Relaxed surfaces of MgPd (Pm-3m)

Miller indices refer to the conventional cell with roughly a = 3.1 Å. A slab's termination, or an adsorbate's site, needn't be the most stable one. Unless it was free, the lattice is the bulk crystal's, which may come from another functional.

A (110) slab (7 Mg and 7 Pd atoms), relaxed in r2SCAN:
14
Lattice="3.155 0 0 0 4.4618 0 0 0 27.7054" pbc="T T F"
Mg 0 0 7.063
Pd 1.577 2.231 7.33
Pd 1.577 0 9.37
Mg 0 2.231 9.437
Mg 0 0 11.609
Pd 1.577 2.231 11.647
Pd 1.577 0 13.853
Mg 0 2.231 13.853
Mg 0 0 16.096
Pd 1.577 2.231 16.059
Pd 1.577 0 18.336
Mg 0 2.231 18.269
Pd 1.577 2.231 20.375
Mg 0 0 20.643

A (211) slab (24 Mg and 24 Pd atoms), relaxed in r2SCAN:
48
Lattice="5.4646 0 0 0 8.9236 0 0 0 29.7761" pbc="T T F"
Mg 5.457 0 7.206
Pd 2.693 0 7.493
Mg 3.633 2.324 8.377
Mg 3.633 6.6 8.377
Pd 0.875 2.138 8.581
Pd 0.875 6.785 8.581
Mg 1.758 4.462 9.614
Pd 4.491 0 9.739
Pd 4.533 4.462 9.755
Mg 1.772 0 9.857
Mg 5.429 2.23 11.041
Pd 2.714 2.271 11.009
Pd 2.714 6.652 11.009
Mg 5.429 6.694 11.041
Mg 3.613 0 12.312
Pd 0.927 4.462 12.296
Mg 3.646 4.462 12.305
Pd 0.872 0 12.352
Mg 1.822 2.239 13.593
Pd 4.55 2.228 13.607
Mg 1.822 6.685 13.593
Pd 4.55 6.696 13.607
Pd 2.709 0 14.884
Mg 5.445 0 14.913
Mg 0.02 4.462 14.864
Pd 2.755 4.462 14.892
Pd 0.915 2.234 16.169
Mg 3.642 2.223 16.183
Pd 0.915 6.69 16.169
Mg 3.642 6.701 16.183
Pd 4.592 4.462 17.424
Mg 1.819 0 17.472
Pd 4.538 0 17.481
Mg 1.852 4.462 17.465
Mg 0.035 2.232 18.735
Mg 0.035 6.692 18.735
Pd 2.75 2.191 18.768
Pd 2.75 6.733 18.768
Mg 3.692 4.462 19.919
Pd 0.931 0 20.021
Pd 0.974 4.462 20.037
Mg 3.707 0 20.162
Pd 4.589 2.323 21.195
Pd 4.589 6.6 21.195
Mg 1.832 2.138 21.399
Mg 1.832 6.786 21.399
Pd 2.772 4.462 22.283
Mg 0.008 4.462 22.57

A (111) slab (18 Mg and 18 Pd atoms), relaxed in r2SCAN:
36
Lattice="4.4618 0 0 0 7.7281 0 0 0 30.7137" pbc="T T F"
Pd 0 0.002 7.509
Mg 2.231 6.388 8.022
Mg 0 2.603 8.053
Pd 2.231 1.261 8.966
Pd 0 5.177 9.068
Mg 2.231 3.849 9.829
Mg 0 0.015 9.989
Pd 0 2.609 10.784
Pd 2.231 6.412 10.848
Mg 2.231 1.295 11.689
Mg 0 5.149 11.736
Pd 0 0.008 12.65
Pd 2.231 3.86 12.611
Mg 0 2.581 13.523
Mg 2.231 6.439 13.549
Pd 2.231 1.292 14.435
Pd 0 5.152 14.458
Mg 0 0 15.357
Mg 2.231 3.864 15.357
Pd 0 2.576 16.256
Pd 2.231 6.436 16.279
Mg 2.231 1.289 17.165
Mg 0 5.147 17.191
Pd 2.231 3.868 18.103
Pd 0 7.72 18.064
Mg 0 2.579 18.978
Mg 2.231 6.433 19.025
Pd 2.231 1.316 19.866
Pd 0 5.119 19.93
Mg 0 7.713 20.725
Mg 2.231 3.879 20.885
Pd 0 2.551 21.646
Pd 2.231 6.467 21.748
Mg 2.231 1.34 22.691
Mg 0 5.125 22.661
Pd 0 7.726 23.204

A (221) slab (30 Mg and 30 Pd atoms), relaxed in r2SCAN:
60
Lattice="7.0547 0 0 -2.8219 8.4657 0 0 0 30.0948" pbc="T T F"
Pd 0.845 0.281 7.474
Mg 1.369 2.852 7.728
Mg -0.021 7.007 7.735
Pd 3.47 1.174 8.361
Pd 2.128 5.405 8.427
Mg 4.282 3.764 8.604
Mg 2.811 8.016 8.607
Pd 6.302 2.084 9.273
Pd 4.882 6.356 9.274
Mg -0.046 4.694 9.765
Mg 1.402 0.468 9.895
Pd 2.115 3.083 10.318
Pd 0.728 7.277 10.329
Mg 4.222 1.411 10.855
Mg 2.829 5.649 10.897
Pd 4.92 3.993 11.326
Pd 3.492 8.225 11.396
Mg -0.017 2.356 11.875
Mg -1.423 6.575 11.878
Pd 2.103 0.705 12.446
Pd 0.688 4.932 12.419
Mg 2.817 3.293 12.946
Mg 1.395 7.519 12.96
Pd 4.924 1.645 13.473
Pd 3.522 5.875 13.498
Mg 5.634 4.228 13.972
Mg 4.223 8.464 14
Pd 0.701 2.586 14.511
Pd -0.716 6.814 14.518
Mg 2.822 0.941 15.047
Mg 1.411 5.173 15.047
Pd 3.538 3.532 15.577
Pd 2.121 7.761 15.584
Mg 5.654 1.883 16.095
Mg 4.242 6.119 16.122
Pd 0.719 0.237 16.622
Pd -0.7 4.472 16.597
Mg 1.426 2.828 17.135
Mg 0.005 7.054 17.149
Pd 3.541 1.177 17.649
Pd 2.134 5.415 17.676
Mg 4.245 3.772 18.217
Mg 2.839 7.991 18.22
Pd -0.67 2.122 18.699
Pd -2.098 6.354 18.769
Mg 1.422 0.47 19.24
Mg -0.007 4.698 19.198
Pd 2.094 3.07 19.766
Pd 0.706 7.264 19.777
Mg 4.242 1.414 20.2
Mg 2.868 5.653 20.33
Pd 4.995 3.991 20.821
Pd 3.575 8.263 20.822
Mg 0.011 2.331 21.488
Mg -1.46 6.583 21.491
Pd 2.173 0.707 21.734
Pd 0.694 4.942 21.667
Mg 2.843 3.34 22.36
Mg 1.453 7.494 22.366
Pd 4.799 1.6 22.621
